Relaxed surfaces of Sr3Ga2O6 (I4/mmm)

Miller indices refer to the conventional cell with roughly a = 3.9 Å, c = 20.1 Å. A slab's termination, or an adsorbate's site, needn't be the most stable one. Unless it was free, the lattice is the bulk crystal's, which may come from another functional.

A (001) slab with Sr2O2 beyond the crystal's formula (Ga2O8Sr5), relaxed in r2SCAN:
15
Lattice="3.8509 0 0 0 3.8509 0 0 0 28.2417" pbc="T T F"
Sr 0 0 7.826
O 1.925 1.925 7.941
O 0 0 10.175
Sr 1.925 1.925 10.432
Ga 0 0 12.042
O 1.925 0 12.419
O 0 1.925 12.419
Sr 1.925 1.925 14.121
O 1.925 0 15.822
O 0 1.925 15.822
Ga 0 0 16.199
Sr 1.925 1.925 17.81
O 0 0 18.067
O 1.925 1.925 20.301
Sr 0 0 20.415
